Relaxed structures from a DFT study of these cases:
- atomic N on the W(110) surface; 1.8 N atoms/nm²
- subsurface interstitial N under the W(110) surface; 1.8 N atoms/nm²
- inward diffusion of N at the W(110) surface; 1.8 N atoms/nm²
- outward diffusion of N at the W(110) surface; 1.8 N atoms/nm²
- the transition state for diffusion of N into the W(110) surface; 1.8 N atoms/nm²

They can include metastable forms, forms that only their symmetry keeps from distorting, and reference structures, such as a clean host or a free molecule. Many lattices were held, and may come from another functional. Learned potentials proposed many of the starting structures, and made any amorphous part.

A slab (1 N and 48 W atoms), relaxed in rev-vdW-DF2 with the first 16 atoms held:
49
Lattice="7.7703 0 0 -2.5901 7.3259 0 0 0 24.7" pbc="T T F"
W 0 0 5.5
W 2.59 0.916 5.5
W 5.18 1.831 5.5
W 0 2.747 5.5
W 2.59 3.663 5.5
W 5.18 4.579 5.5
W 0 5.494 5.5
W 2.59 6.41 5.5
W 3.885 0 7.743
W 6.475 0.916 7.743
W 1.295 1.831 7.743
W 3.885 2.747 7.743
W -1.295 3.663 7.743
W 1.295 4.579 7.743
W 3.885 5.494 7.743
W -1.295 6.41 7.743
W 2.59 0.915 9.989
W 5.179 1.831 9.991
W 0 2.748 9.987
W 2.59 3.663 9.993
W 5.18 4.578 9.989
W 0.001 5.494 9.993
W 2.591 6.411 9.986
W 5.18 7.325 9.991
W 3.885 0.002 12.234
W 6.476 0.917 12.232
W 1.297 1.828 12.227
W 3.885 2.747 12.223
W 6.472 3.664 12.227
W 1.295 4.578 12.23
W 3.887 5.495 12.234
W -1.295 6.41 12.223
W 0.008 0.002 14.492
W 2.596 0.905 14.457
W 5.18 1.84 14.492
W -0.002 2.745 14.479
W 2.587 3.652 14.491
W 5.168 4.581 14.457
W -0.009 5.487 14.491
W 2.588 6.407 14.483
W 6.428 0.85 16.649
W 3.879 2.751 16.638
W 3.889 5.48 16.649
W -1.29 6.406 16.638
W 1.28 7.325 16.649
W 1.277 1.836 16.702
W -1.285 3.648 16.702
W 1.323 4.618 16.698
N 0.3 3.172 17.813

A slab (1 N and 48 W atoms), relaxed in rev-vdW-DF2 with the first 16 atoms held:
49
Lattice="7.7703 0 0 -2.5901 7.3259 0 0 0 24.7" pbc="T T F"
W 0 0 5.5
W 2.59 0.916 5.5
W 5.18 1.831 5.5
W 0 2.747 5.5
W 2.59 3.663 5.5
W 5.18 4.579 5.5
W 0 5.494 5.5
W 2.59 6.41 5.5
W 3.885 0 7.743
W 6.475 0.916 7.743
W 1.295 1.831 7.743
W 3.885 2.747 7.743
W -1.295 3.663 7.743
W 1.295 4.579 7.743
W 3.885 5.494 7.743
W -1.295 6.41 7.743
W 2.594 0.91 9.988
W 5.178 1.828 9.992
W 0 2.748 9.986
W 2.591 3.664 9.987
W 5.173 4.581 9.988
W 0 5.496 9.987
W 2.593 6.415 9.992
W 5.177 7.323 9.992
W 6.473 0.912 12.242
W 1.304 1.823 12.207
W 3.89 2.735 12.244
W 6.464 3.668 12.207
W 1.306 4.594 12.209
W 3.878 5.494 12.244
W -1.308 6.411 12.244
W 1.297 7.319 12.244
W 0.058 2.829 14.329
W 2.57 0.904 14.482
W 5.174 1.798 14.541
W 2.6 3.638 14.492
W 5.176 4.556 14.481
W -0.027 5.495 14.492
W 2.573 6.386 14.517
W 5.151 7.309 14.541
N 7.063 1.747 15.852
W 1.28 1.759 16.615
W 6.412 3.625 16.615
W 3.86 2.657 16.73
W 1.271 4.545 16.661
W 3.879 5.36 16.675
W -1.372 6.356 16.73
W 1.17 7.275 16.675
W 6.217 0.552 17.13

A slab (1 N and 48 W atoms), relaxed in rev-vdW-DF2 with the first 16 atoms held:
49
Lattice="7.7703 0 0 -2.5901 7.3259 0 0 0 24.7" pbc="T T F"
W 0 0 5.5
W 2.59 0.916 5.5
W 5.18 1.831 5.5
W 0 2.747 5.5
W 2.59 3.663 5.5
W 5.18 4.579 5.5
W 0 5.494 5.5
W 2.59 6.41 5.5
W 3.885 0 7.743
W 6.475 0.916 7.743
W 1.295 1.831 7.743
W 3.885 2.747 7.743
W -1.295 3.663 7.743
W 1.295 4.579 7.743
W 3.885 5.494 7.743
W -1.295 6.41 7.743
W 0 0 9.981
W 2.597 0.911 9.985
W 5.181 1.833 9.998
W -0.005 2.75 9.998
W 2.59 3.663 9.981
W 5.185 4.575 9.997
W -0.001 5.492 9.998
W 2.584 6.415 9.984
W 3.885 0 12.239
W 6.483 0.919 12.228
W 1.332 1.805 12.199
W 3.886 2.755 12.229
W 1.294 4.57 12.228
W 3.848 5.521 12.199
W -1.303 6.407 12.228
W -1.295 3.663 12.259
W 0 0 14.505
W 2.651 0.873 14.509
W 5.195 1.852 14.508
W 0.278 2.55 14.495
N -1.295 3.663 14.533
W 2.59 3.663 14.505
W 4.902 4.775 14.495
W -0.015 5.473 14.508
W 2.53 6.453 14.508
W -1.295 3.663 16.605
W 3.885 0 16.695
W 6.475 0.917 16.692
W 1.337 1.802 16.74
W 3.886 2.747 16.692
W 1.294 4.579 16.692
W 3.843 5.524 16.74
W -1.295 6.41 16.692

A slab (1 N and 48 W atoms), relaxed in rev-vdW-DF2 with the first 16 atoms held:
49
Lattice="7.7703 0 0 -2.5901 7.3259 0 0 0 24.7" pbc="T T F"
W 0 0 5.5
W 2.59 0.916 5.5
W 5.18 1.831 5.5
W 0 2.747 5.5
W 2.59 3.663 5.5
W 5.18 4.579 5.5
W 0 5.494 5.5
W 2.59 6.41 5.5
W 3.885 0 7.743
W 6.475 0.916 7.743
W 1.295 1.831 7.743
W 3.885 2.747 7.743
W -1.295 3.663 7.743
W 1.295 4.579 7.743
W 3.885 5.494 7.743
W -1.295 6.41 7.743
W 7.767 0.003 9.992
W 2.59 0.916 10.029
W 5.184 1.828 9.991
W -0.028 2.767 9.968
W 2.586 3.665 9.992
W 5.18 4.578 9.999
W 0.004 5.492 9.992
W 2.618 6.39 9.969
N 2.59 0.915 12.242
W 1.028 2.02 12.244
W 1.562 7.136 12.244
W 6.475 0.915 12.259
W 3.867 2.722 12.26
W 6.414 3.705 12.252
W 1.295 4.578 12.259
W 3.945 5.451 12.252
W -1.278 6.434 12.26
W 7.768 0.003 14.529
W 2.589 0.914 14.507
W 5.181 1.825 14.529
W 2.584 3.662 14.529
W 5.18 4.577 14.529
W 0.005 5.493 14.529
W -0.031 2.767 14.556
W 2.62 6.387 14.556
W 3.875 0.004 16.692
W 6.474 0.914 16.7
W 1.303 1.823 16.692
W 3.881 2.742 16.684
W 6.465 3.668 16.709
W 1.294 4.577 16.7
W 3.894 5.486 16.709
W -1.294 6.411 16.684

A slab (1 N and 48 W atoms), relaxed in rev-vdW-DF2 with the first 16 atoms held:
49
Lattice="7.7703 0 0 -2.5901 7.3259 0 0 0 24.7" pbc="T T F"
W 0 0 5.5
W 2.59 0.916 5.5
W 5.18 1.831 5.5
W 0 2.747 5.5
W 2.59 3.663 5.5
W 5.18 4.579 5.5
W 0 5.494 5.5
W 2.59 6.41 5.5
W 3.885 0 7.743
W 6.475 0.916 7.743
W 1.295 1.831 7.743
W 3.885 2.747 7.743
W -1.295 3.663 7.743
W 1.295 4.579 7.743
W 3.885 5.494 7.743
W -1.295 6.41 7.743
W 0 0 9.994
W 2.59 0.916 9.987
W 5.18 1.831 9.994
W 0 2.747 9.985
W 2.59 3.664 9.994
W 5.18 4.579 9.987
W 0.001 5.495 9.994
W 2.59 6.41 9.985
W 3.886 0 12.234
W 6.475 0.915 12.234
W 1.299 1.829 12.226
W 3.885 2.748 12.219
W 6.472 3.666 12.226
W 1.296 4.58 12.233
W 3.884 5.495 12.234
W -1.295 6.41 12.219
W 2.612 0.901 14.449
W 5.159 4.595 14.449
W 0.009 0.012 14.497
W 5.189 1.844 14.497
W 0 2.748 14.468
W 2.582 3.652 14.497
W -0.008 5.483 14.497
W 2.591 6.411 14.497
W 3.886 2.748 16.641
W 3.875 5.503 16.641
W -1.294 6.411 16.641
W 1.306 7.319 16.641
W 6.476 0.917 16.7
W 1.318 1.816 16.681
W 6.453 3.679 16.681
W 1.295 4.578 16.7
N 0.006 2.756 17.8

A slab (1 N and 48 W atoms), relaxed in rev-vdW-DF2 with the first 16 atoms held:
49
Lattice="7.7703 0 0 -2.5901 7.3259 0 0 0 24.7" pbc="T T F"
W 0 0 5.5
W 2.59 0.916 5.5
W 5.18 1.831 5.5
W 0 2.747 5.5
W 2.59 3.663 5.5
W 5.18 4.579 5.5
W 0 5.494 5.5
W 2.59 6.41 5.5
W 3.885 0 7.743
W 6.475 0.916 7.743
W 1.295 1.831 7.743
W 3.885 2.747 7.743
W -1.295 3.663 7.743
W 1.295 4.579 7.743
W 3.885 5.494 7.743
W -1.295 6.41 7.743
W 2.584 0.908 9.995
W 5.193 1.82 9.969
W 0.001 2.736 10.003
W 2.575 3.671 9.969
W 5.201 4.608 9.962
W -0.006 5.491 10.01
W 2.58 6.407 10.003
W 5.179 7.319 10.01
W 3.981 2.883 12.045
W 6.456 0.888 12.254
W 1.292 1.782 12.28
W -1.282 3.63 12.252
W 1.276 4.552 12.254
W 3.849 5.496 12.252
W -1.332 6.358 12.282
W 1.249 7.306 12.28
N 3.165 1.729 13.395
W 5.07 1.725 14.521
W 2.526 3.524 14.521
W 5.114 4.486 14.534
W -0.092 2.622 14.565
W -0.065 5.343 14.559
W 2.503 6.282 14.565
W 5.059 7.214 14.559
W 2.393 0.637 14.822
W 6.37 0.784 16.719
W 3.796 2.621 16.715
W 6.372 3.533 16.72
W 1.206 4.436 16.719
W 3.797 5.354 16.72
W 1.146 1.692 16.803
W -1.434 6.213 16.81
W 1.213 7.138 16.803
